Relaxed structures from a DFT study of Zr on B's site at the coherent twin boundary on (111) in BN (F-43m)

They can include metastable forms and reference structures, such as a clean host or a free molecule. Learned potentials proposed many of the starting structures, and made any amorphous part.

A guest at one site (B191N192Zr, charge +1), relaxed in r2SCAN:
384
Lattice="7.6573 -4.4209 0 0 8.8419 0 0 0 33.382" pbc="T T T"
N 2.552 -0.314 1.424
N 1.005 2.367 1.424
N 4.1 2.367 1.424
N 6.327 -2.195 1.544
N 0.013 0.007 1.54
N 5.092 0.007 1.54
N 7.617 0.039 1.544
N 6.435 2.226 1.544
N 2.552 4.406 1.54
N 5.145 4.46 1.544
N 1.263 6.577 1.544
N 3.842 6.577 1.544
B 5.105 -2.947 2.072
B 7.571 -2.921 2.054
B 3.849 -0.825 2.054
B 6.362 -0.726 2.075
Zr 2.553 1.473 2.107
B 5.191 1.5 2.054
B 1.21 3.746 2.054
B 3.895 3.746 2.054
B 6.4 3.695 2.075
B 0 5.894 2.072
B 2.552 5.873 2.075
B 1.256 8.017 2.054
N 5.105 -2.947 3.648
N 1.284 -0.738 3.645
N 3.821 -0.738 3.645
N 6.376 -0.734 3.643
N 0.003 1.48 3.645
N 5.102 1.48 3.645
N 1.272 3.677 3.645
N 3.833 3.677 3.645
N 6.386 3.687 3.643
N 0 5.894 3.648
N 2.552 5.889 3.643
N 2.552 1.473 4.013
B 5.109 -1.477 4.18
B 7.651 -1.47 4.18
B 6.386 0.735 4.18
B 7.653 2.944 4.18
B 5.111 2.951 4.18
B 1.276 5.162 4.18
B 3.829 5.163 4.18
B 6.377 5.156 4.18
B 2.552 7.361 4.18
B 1.247 0.72 4.276
B 3.858 0.72 4.276
B 2.552 2.981 4.276
N 2.553 -1.474 5.739
N 5.108 -1.475 5.739
N 6.384 0.735 5.739
N 0 2.947 5.739
N 5.105 2.947 5.739
N 7.654 2.946 5.739
N 1.277 5.161 5.739
N 3.828 5.161 5.739
N 6.378 5.155 5.739
N 1.245 0.719 5.798
N 3.86 0.719 5.798
N 2.553 2.983 5.798
B 3.831 -2.21 6.268
B 6.381 -2.213 6.268
B 2.552 -0.012 6.297
B 5.122 -0.01 6.295
B 1.266 2.216 6.297
B 3.839 2.216 6.297
B 6.382 2.207 6.268
B 0.002 4.423 6.268
B 2.553 4.44 6.295
B 5.103 4.423 6.268
B 7.64 4.411 6.295
B 1.274 6.632 6.268
N 3.83 -2.209 7.822
N 6.382 -2.212 7.822
N 2.553 -0.004 7.836
N 5.115 -0.006 7.837
N 1.273 2.212 7.836
N 3.832 2.212 7.836
N 6.38 2.209 7.822
N 0.002 4.421 7.822
N 2.553 4.433 7.837
N 5.103 4.421 7.822
N 7.647 4.415 7.837
N 1.275 6.633 7.822
B 5.105 -2.947 8.355
B 7.653 -2.95 8.363
B 3.833 -0.74 8.363
B 6.386 -0.74 8.361
B 2.553 1.473 8.363
B 5.109 1.471 8.363
B 1.276 3.689 8.363
B 3.829 3.689 8.363
B 6.377 3.681 8.361
B 0 5.894 8.355
B 2.553 5.9 8.361
B 1.272 8.102 8.363
N 5.105 -2.947 9.919
N 7.656 -2.948 9.923
N 3.83 -0.738 9.923
N 6.384 -0.739 9.923
N 2.553 1.473 9.923
N 5.106 1.473 9.923
N 1.276 3.685 9.923
N 3.829 3.685 9.923
N 6.378 3.682 9.923
N 0 5.894 9.919
N 2.553 5.898 9.923
N 1.275 8.104 9.923
B 3.829 -2.21 10.451
B 6.381 -2.211 10.451
B 2.553 -0.001 10.451
B 5.107 -0.001 10.451
B 1.276 2.211 10.451
B 3.829 2.211 10.451
B 6.381 2.21 10.451
B 0.001 4.421 10.451
B 2.553 4.423 10.451
B 5.104 4.421 10.451
B 7.656 4.42 10.451
B 1.276 6.631 10.451
N 3.829 -2.211 12.001
N 6.381 -2.211 12.001
N 0 0 12.001
N 2.553 0 12.001
N 5.105 0 12.001
N 1.276 2.21 12.001
N 3.829 2.21 12.001
N 6.381 2.21 12.001
N 0 4.421 12.001
N 2.553 4.421 12.001
N 5.105 4.421 12.001
N 1.276 6.631 12.001
B 6.381 -3.684 12.525
B 2.553 -1.474 12.525
B 5.105 -1.474 12.525
B 1.276 0.737 12.525
B 3.829 0.737 12.525
B 6.381 0.737 12.525
B 0 2.947 12.525
B 2.553 2.947 12.525
B 5.105 2.947 12.525
B 1.276 5.158 12.525
B 3.829 5.158 12.525
B 0 7.368 12.525
N 6.381 -3.684 14.079
N 2.553 -1.474 14.078
N 5.105 -1.474 14.079
N 1.276 0.737 14.078
N 3.829 0.737 14.078
N 6.381 0.737 14.079
N 0 2.947 14.078
N 2.553 2.947 14.078
N 5.105 2.947 14.078
N 1.276 5.158 14.079
N 3.829 5.158 14.079
N 0 7.368 14.079
B 5.105 -2.947 14.601
B 1.276 -0.737 14.6
B 3.829 -0.737 14.6
B 6.381 -0.737 14.601
B 0 1.473 14.6
B 2.552 1.473 14.6
B 5.105 1.473 14.6
B 1.276 3.684 14.6
B 3.829 3.684 14.6
B 6.381 3.684 14.601
B 0 5.894 14.601
B 2.552 5.894 14.601
N 5.105 -2.947 16.156
N 1.276 -0.737 16.156
N 3.829 -0.737 16.156
N 6.381 -0.737 16.156
N 0 1.473 16.156
N 2.552 1.473 16.156
N 5.105 1.473 16.156
N 1.276 3.684 16.156
N 3.829 3.684 16.156
N 6.381 3.684 16.156
N 0 5.894 16.156
N 2.552 5.894 16.156
B 3.829 -2.211 16.676
B 6.381 -2.211 16.676
B 0 0 16.676
B 2.552 0 16.676
B 5.105 0 16.676
B 1.276 2.21 16.676
B 3.829 2.21 16.676
B 6.381 2.21 16.676
B 0 4.421 16.676
B 2.552 4.421 16.676
B 5.105 4.421 16.676
B 1.276 6.631 16.676
N 3.829 -2.211 18.234
N 6.381 -2.211 18.234
N 0 0 18.234
N 2.552 0 18.234
N 5.105 0 18.234
N 1.276 2.21 18.234
N 3.829 2.21 18.234
N 6.381 2.21 18.234
N 0 4.421 18.234
N 2.552 4.421 18.234
N 5.105 4.421 18.234
N 1.276 6.631 18.234
B 6.381 -3.684 18.753
B 2.552 -1.474 18.753
B 5.105 -1.474 18.753
B 1.276 0.737 18.753
B 3.829 0.737 18.753
B 6.381 0.737 18.753
B 0 2.947 18.753
B 2.552 2.947 18.753
B 5.105 2.947 18.753
B 1.276 5.158 18.753
B 3.829 5.158 18.753
B 0 7.368 18.753
N 6.381 -3.684 20.313
N 2.552 -1.474 20.313
N 5.105 -1.474 20.313
N 1.276 0.737 20.313
N 3.829 0.737 20.313
N 6.381 0.737 20.313
N 0 2.947 20.313
N 2.552 2.947 20.313
N 5.105 2.947 20.313
N 1.276 5.158 20.313
N 3.829 5.158 20.313
N 0 7.368 20.313
B 5.105 -2.947 20.83
B 1.276 -0.737 20.83
B 3.829 -0.737 20.83
B 6.381 -0.737 20.83
B 0 1.473 20.83
B 2.552 1.473 20.83
B 5.105 1.473 20.83
B 1.276 3.684 20.83
B 3.829 3.684 20.83
B 6.381 3.684 20.83
B 0 5.894 20.83
B 2.552 5.894 20.83
N 5.105 -2.947 22.392
N 1.276 -0.737 22.392
N 3.829 -0.737 22.392
N 6.381 -0.737 22.392
N 0 1.473 22.392
N 2.552 1.473 22.392
N 5.105 1.473 22.392
N 1.276 3.684 22.392
N 3.829 3.684 22.392
N 6.381 3.684 22.392
N 0 5.894 22.392
N 2.552 5.894 22.392
B 3.829 -2.211 22.907
B 6.381 -2.211 22.907
B 0 0 22.907
B 2.552 0 22.907
B 5.105 0 22.907
B 1.276 2.21 22.907
B 3.829 2.21 22.907
B 6.381 2.21 22.907
B 0 4.421 22.907
B 2.552 4.421 22.907
B 5.105 4.421 22.907
B 1.276 6.631 22.907
N 3.829 -2.211 24.471
N 6.381 -2.211 24.471
N 0 0 24.471
N 2.552 0 24.471
N 5.105 0 24.471
N 1.276 2.21 24.471
N 3.829 2.21 24.471
N 6.381 2.21 24.471
N 0 4.421 24.471
N 2.552 4.421 24.471
N 5.105 4.421 24.471
N 1.276 6.631 24.471
B 6.381 -3.684 24.989
B 2.552 -1.474 24.989
B 5.105 -1.474 24.989
B 1.276 0.737 24.989
B 3.828 0.737 24.989
B 6.381 0.737 24.989
B 0 2.947 24.989
B 2.552 2.947 24.989
B 5.105 2.947 24.989
B 1.276 5.158 24.989
B 3.829 5.158 24.989
B 0 7.368 24.989
N 6.381 -3.684 26.568
N 2.552 -1.474 26.569
N 5.105 -1.474 26.568
N 1.277 0.737 26.568
N 3.828 0.737 26.568
N 6.381 0.737 26.568
N 0 2.947 26.569
N 2.552 2.947 26.568
N 5.105 2.947 26.569
N 1.276 5.157 26.568
N 3.829 5.157 26.568
N 0 7.368 26.568
B 3.829 -2.211 27.083
B 6.381 -2.211 27.083
B 0.001 0 27.082
B 2.552 0 27.083
B 5.104 0 27.082
B 1.276 2.21 27.083
B 3.828 2.21 27.083
B 6.381 2.21 27.083
B 0 4.421 27.083
B 2.552 4.42 27.082
B 5.105 4.421 27.083
B 1.276 6.631 27.083
N 0.002 0.001 28.648
N 5.103 0.001 28.648
N 2.552 4.418 28.648
N 6.38 -2.21 28.652
N 2.552 0 28.652
N 1.277 2.21 28.652
N 3.828 2.21 28.652
N 6.382 2.211 28.652
N -0.001 4.421 28.652
N 5.106 4.421 28.652
N 1.276 6.63 28.652
N 3.829 6.63 28.652
B 5.105 -2.948 29.163
B 1.276 -0.737 29.16
B 3.829 -0.737 29.16
B 6.376 -0.734 29.159
B 0 1.473 29.16
B 2.552 1.473 29.162
B 5.105 1.473 29.16
B 1.276 3.684 29.16
B 3.829 3.684 29.16
B 6.386 3.687 29.159
B 0 5.894 29.163
B 2.552 5.889 29.159
N 5.105 -2.948 30.738
N 1.278 -0.738 30.733
N 3.827 -0.738 30.733
N 6.371 -0.731 30.726
N 0 1.475 30.733
N 2.552 1.473 30.739
N 5.105 1.475 30.733
N 1.274 3.683 30.733
N 3.831 3.683 30.733
N 6.391 3.69 30.726
N 0 5.894 30.738
N 2.552 5.883 30.726
B 6.385 -3.681 31.245
B 5.1 -1.473 31.245
B 7.64 -1.464 31.228
B 1.276 0.736 31.242
B 3.829 0.736 31.242
B 6.377 0.74 31.245
B 2.552 2.948 31.242
B 5.122 2.957 31.228
B 1.275 5.153 31.245
B 3.83 5.153 31.245
B 2.552 7.349 31.228
B 0.005 7.369 31.245
N 6.387 -3.676 32.825
N 5.095 -1.473 32.825
N 7.621 -1.453 32.779
N 1.274 0.735 32.829
N 3.831 0.735 32.829
N 6.375 0.745 32.825
N 2.552 2.95 32.829
N 5.141 2.968 32.779
N 1.272 5.148 32.825
N 3.833 5.148 32.825
N 2.552 7.327 32.779
N 0.01 7.369 32.825
B 6.361 -2.202 33.335
B 2.552 -0.071 33.286
B 0.001 0 33.343
B 5.104 0 33.343
B 7.64 0.012 33.335
B 1.215 2.246 33.286
B 3.89 2.246 33.286
B 6.401 2.219 33.335
B 2.552 4.42 33.343
B 5.123 4.433 33.335
B 1.274 6.61 33.335
B 3.831 6.61 33.335

A guest at one site (B191N192Zr, charge +1), relaxed in r2SCAN:
384
Lattice="7.6573 -4.4209 0 0 8.8419 0 0 0 33.382" pbc="T T T"
Zr 0 0 0.023
N 3.824 -2.207 1.559
N 6.377 -2.217 1.561
N 2.549 0.007 1.561
N 5.105 0 1.563
N 1.281 2.204 1.561
N 3.834 2.214 1.559
N 6.389 2.21 1.561
N 0 4.415 1.559
N 2.553 4.421 1.563
N 5.109 4.428 1.561
N 1.269 6.631 1.561
N 0 0 1.929
B 5.099 -2.944 2.096
B 3.833 -0.738 2.096
B 6.381 -0.732 2.096
B 2.559 1.477 2.096
B 5.101 1.471 2.096
B 1.277 3.689 2.096
B 3.824 3.682 2.096
B 0 5.888 2.096
B 2.557 5.892 2.096
B 1.306 -0.753 2.192
B 0 1.508 2.192
B 6.352 3.668 2.192
N 5.105 -2.947 3.655
N 1.308 -0.755 3.715
N 3.832 -0.739 3.655
N 6.382 -0.733 3.655
N 0 1.51 3.715
N 2.553 1.474 3.655
N 5.102 1.473 3.655
N 1.276 3.688 3.655
N 3.826 3.682 3.655
N 6.35 3.666 3.715
N 0 5.895 3.655
N 2.556 5.893 3.655
B 6.371 -3.678 4.214
B 2.57 -1.483 4.212
B 5.107 -1.472 4.184
B 1.286 0.743 4.214
B 3.829 0.734 4.184
B 6.379 0.738 4.184
B 2.55 2.949 4.184
B 5.088 2.938 4.212
B 0 2.967 4.212
B 1.279 5.159 4.184
B 3.828 5.155 4.184
B 0 7.357 4.214
N 5.107 -1.473 5.739
N 3.828 0.735 5.739
N 6.38 0.739 5.739
N 2.551 2.948 5.739
N 1.277 5.16 5.739
N 3.83 5.156 5.739
N 6.378 -3.682 5.752
N 2.563 -1.479 5.754
N 1.28 0.739 5.752
N 5.095 2.942 5.754
N 0 2.96 5.754
N 0 7.365 5.752
B 3.834 -2.213 6.273
B 6.381 -2.205 6.275
B 0 0 6.276
B 2.557 -0.002 6.275
B 5.105 0 6.266
B 1.277 2.216 6.275
B 3.824 2.208 6.273
B 6.377 2.208 6.275
B 0 4.427 6.273
B 2.553 4.421 6.266
B 5.101 4.419 6.275
B 1.28 6.629 6.275
N 3.832 -2.212 7.822
N 6.381 -2.208 7.822
N 0 0 7.822
N 2.554 0 7.822
N 5.105 0 7.818
N 1.277 2.213 7.822
N 3.826 2.209 7.822
N 6.38 2.21 7.822
N 0 4.425 7.822
N 2.553 4.421 7.818
N 5.104 4.421 7.822
N 1.278 6.631 7.822
B 5.106 -2.947 8.353
B 1.277 -0.737 8.352
B 3.83 -0.737 8.351
B 6.381 -0.735 8.351
B 0 1.475 8.352
B 2.552 1.474 8.353
B 5.104 1.473 8.351
B 1.276 3.686 8.351
B 3.827 3.684 8.351
B 6.38 3.684 8.352
B 0 5.896 8.353
B 2.554 5.894 8.351
N 5.106 -2.947 9.916
N 1.277 -0.736 9.915
N 3.829 -0.737 9.915
N 6.381 -0.736 9.915
N 0 1.474 9.915
N 2.552 1.474 9.916
N 5.105 1.474 9.915
N 1.277 3.685 9.915
N 3.828 3.684 9.915
N 6.381 3.685 9.915
N 0 5.896 9.916
N 2.553 5.895 9.915
B 3.829 -2.21 10.442
B 6.381 -2.21 10.442
B 0 0.001 10.442
B 2.553 0 10.442
B 5.105 0.001 10.442
B 1.276 2.211 10.442
B 3.829 2.211 10.442
B 6.381 2.211 10.442
B 0 4.422 10.442
B 2.553 4.422 10.442
B 5.105 4.421 10.442
B 1.277 6.632 10.442
N 3.829 -2.21 11.994
N 6.381 -2.21 11.994
N 0 0.001 11.994
N 2.553 0 11.994
N 5.105 0.001 11.994
N 1.276 2.211 11.994
N 3.829 2.211 11.994
N 6.381 2.211 11.994
N 0 4.422 11.994
N 2.553 4.422 11.994
N 5.105 4.421 11.994
N 1.277 6.632 11.994
B 6.381 -3.683 12.516
B 2.553 -1.473 12.516
B 5.105 -1.473 12.516
B 1.277 0.737 12.516
B 3.829 0.737 12.516
B 6.381 0.737 12.516
B 0 2.948 12.516
B 2.553 2.948 12.516
B 5.105 2.948 12.516
B 1.277 5.158 12.516
B 3.829 5.158 12.516
B 0 7.369 12.516
N 6.381 -3.683 14.072
N 2.553 -1.473 14.072
N 5.105 -1.473 14.072
N 1.276 0.737 14.072
N 3.829 0.737 14.072
N 6.381 0.737 14.072
N 0 2.948 14.072
N 2.553 2.948 14.072
N 5.105 2.948 14.072
N 1.276 5.158 14.072
N 3.829 5.158 14.072
N 0 7.369 14.072
B 5.105 -2.947 14.592
B 1.276 -0.736 14.592
B 3.829 -0.736 14.592
B 6.381 -0.736 14.592
B 0 1.474 14.592
B 2.553 1.474 14.592
B 5.105 1.474 14.592
B 1.276 3.685 14.592
B 3.829 3.685 14.592
B 6.381 3.685 14.592
B 0 5.895 14.592
B 2.553 5.895 14.592
N 5.105 -2.947 16.15
N 1.276 -0.736 16.15
N 3.829 -0.736 16.15
N 6.381 -0.736 16.15
N 0 1.474 16.15
N 2.553 1.474 16.15
N 5.105 1.474 16.15
N 1.276 3.685 16.15
N 3.829 3.685 16.15
N 6.381 3.685 16.15
N 0 5.895 16.15
N 2.553 5.895 16.15
B 3.829 -2.21 16.668
B 6.381 -2.21 16.668
B 0 0.001 16.668
B 2.553 0.001 16.668
B 5.105 0.001 16.668
B 1.276 2.211 16.668
B 3.829 2.211 16.668
B 6.381 2.211 16.668
B 0 4.422 16.668
B 2.553 4.422 16.668
B 5.105 4.422 16.668
B 1.276 6.632 16.668
N 3.829 -2.21 18.228
N 6.381 -2.21 18.228
N 0 0.001 18.228
N 2.553 0.001 18.228
N 5.105 0.001 18.228
N 1.276 2.211 18.228
N 3.829 2.211 18.228
N 6.381 2.211 18.228
N 0 4.421 18.228
N 2.553 4.421 18.228
N 5.105 4.421 18.228
N 1.276 6.632 18.228
B 6.381 -3.684 18.745
B 2.553 -1.473 18.745
B 5.105 -1.473 18.745
B 1.276 0.737 18.745
B 3.829 0.737 18.745
B 6.381 0.737 18.745
B 0 2.948 18.745
B 2.553 2.948 18.745
B 5.105 2.948 18.745
B 1.276 5.158 18.745
B 3.829 5.158 18.745
B 0 7.369 18.745
N 6.381 -3.684 20.308
N 2.553 -1.473 20.308
N 5.105 -1.473 20.307
N 1.276 0.737 20.308
N 3.829 0.737 20.307
N 6.381 0.737 20.307
N 0 2.948 20.308
N 2.553 2.948 20.307
N 5.105 2.948 20.308
N 1.276 5.158 20.307
N 3.829 5.158 20.307
N 0 7.369 20.308
B 5.105 -2.947 20.822
B 1.276 -0.736 20.823
B 3.829 -0.736 20.823
B 6.381 -0.736 20.823
B 0 1.474 20.823
B 2.553 1.474 20.822
B 5.105 1.474 20.823
B 1.276 3.685 20.823
B 3.829 3.685 20.823
B 6.381 3.685 20.823
B 0 5.895 20.822
B 2.553 5.895 20.823
N 5.105 -2.947 22.387
N 1.276 -0.736 22.387
N 3.829 -0.736 22.387
N 6.381 -0.737 22.387
N 0 1.474 22.387
N 2.553 1.474 22.387
N 5.105 1.474 22.387
N 1.277 3.684 22.387
N 3.829 3.684 22.387
N 6.381 3.684 22.387
N 0 5.895 22.387
N 2.553 5.895 22.387
B 3.829 -2.21 22.9
B 6.381 -2.21 22.9
B 0 0 22.9
B 2.553 0.001 22.9
B 5.105 0 22.9
B 1.277 2.211 22.9
B 3.829 2.211 22.9
B 6.382 2.211 22.9
B 0 4.421 22.9
B 2.553 4.421 22.9
B 5.105 4.421 22.9
B 1.276 6.632 22.9
N 3.829 -2.21 24.467
N 6.381 -2.21 24.467
N 0 0 24.467
N 2.553 0.001 24.467
N 5.105 0 24.467
N 1.277 2.21 24.467
N 3.829 2.211 24.467
N 6.382 2.211 24.467
N 0 4.421 24.467
N 2.553 4.421 24.467
N 5.105 4.422 24.467
N 1.276 6.632 24.467
B 6.381 -3.684 24.983
B 2.552 -1.473 24.982
B 5.105 -1.473 24.983
B 1.276 0.737 24.983
B 3.829 0.737 24.983
B 6.381 0.737 24.983
B 0 2.947 24.982
B 2.553 2.948 24.983
B 5.106 2.948 24.982
B 1.277 5.158 24.983
B 3.829 5.158 24.983
B 0 7.369 24.983
N 6.382 -3.684 26.566
N 2.551 -1.472 26.562
N 5.104 -1.473 26.565
N 1.276 0.737 26.566
N 3.83 0.738 26.565
N 6.381 0.736 26.565
N 0 2.945 26.562
N 2.553 2.948 26.565
N 5.107 2.949 26.562
N 1.276 5.157 26.565
N 3.828 5.158 26.565
N 0 7.369 26.566
B 3.824 -2.208 27.075
B 6.381 -2.21 27.077
B 0 0 27.078
B 2.553 0 27.077
B 5.105 0 27.079
B 1.276 2.211 27.077
B 3.834 2.213 27.075
B 6.381 2.211 27.077
B 0 4.416 27.075
B 2.553 4.421 27.079
B 5.105 4.421 27.077
B 1.276 6.632 27.077
N 3.819 -2.205 28.641
N 6.379 -2.211 28.648
N 2.553 0.002 28.648
N 1.278 2.21 28.648
N 3.839 2.216 28.641
N 6.383 2.209 28.648
N 0 4.41 28.641
N 5.105 4.423 28.648
N 1.275 6.63 28.648
N 0 0 28.654
N 5.105 0 28.653
N 2.553 4.421 28.653
B 5.088 -2.937 29.143
B 2.57 1.484 29.143
B 0 5.875 29.143
B 1.277 -0.737 29.158
B 3.825 -0.733 29.161
B 6.38 -0.742 29.161
B 0 1.475 29.158
B 5.11 1.475 29.161
B 1.278 3.679 29.161
B 3.833 3.688 29.161
B 6.381 3.684 29.158
B 2.548 5.896 29.161
N 5.069 -2.926 30.695
N 1.279 -0.738 30.745
N 3.823 -0.728 30.74
N 6.377 -0.746 30.74
N 0 1.477 30.745
N 2.588 1.495 30.695
N 5.115 1.475 30.74
N 1.281 3.675 30.74
N 3.835 3.693 30.74
N 6.379 3.683 30.745
N 0 5.853 30.695
N 2.542 5.896 30.74
B 6.32 -3.648 31.201
B 1.338 0.773 31.201
B 0 7.297 31.202
B 2.552 -1.473 31.258
B 5.087 -1.461 31.25
B 3.849 0.746 31.25
B 6.379 0.715 31.25
B 0 2.947 31.258
B 5.106 2.948 31.258
B 2.57 2.96 31.25
B 1.279 5.136 31.25
B 3.809 5.167 31.25
N 6.11 -3.527 32.721
N 1.548 0.894 32.721
N 0 7.055 32.721
N 2.54 -1.466 32.837
N 5.065 -1.434 32.842
N 6.368 0.683 32.842
N 3.883 0.752 32.842
N 0 2.933 32.837
N 2.593 2.987 32.842
N 5.118 2.955 32.837
N 1.29 5.104 32.842
N 3.775 5.173 32.842
B 3.81 -2.199 33.372
B 6.315 -2.149 33.352
B 2.639 0.027 33.352
B 5.105 0 33.369
B 6.361 2.123 33.352
B 3.848 2.222 33.372
B 1.342 2.272 33.352
B 0 4.399 33.372
B 2.553 4.421 33.369
B 5.019 4.448 33.352
B 1.297 6.544 33.352
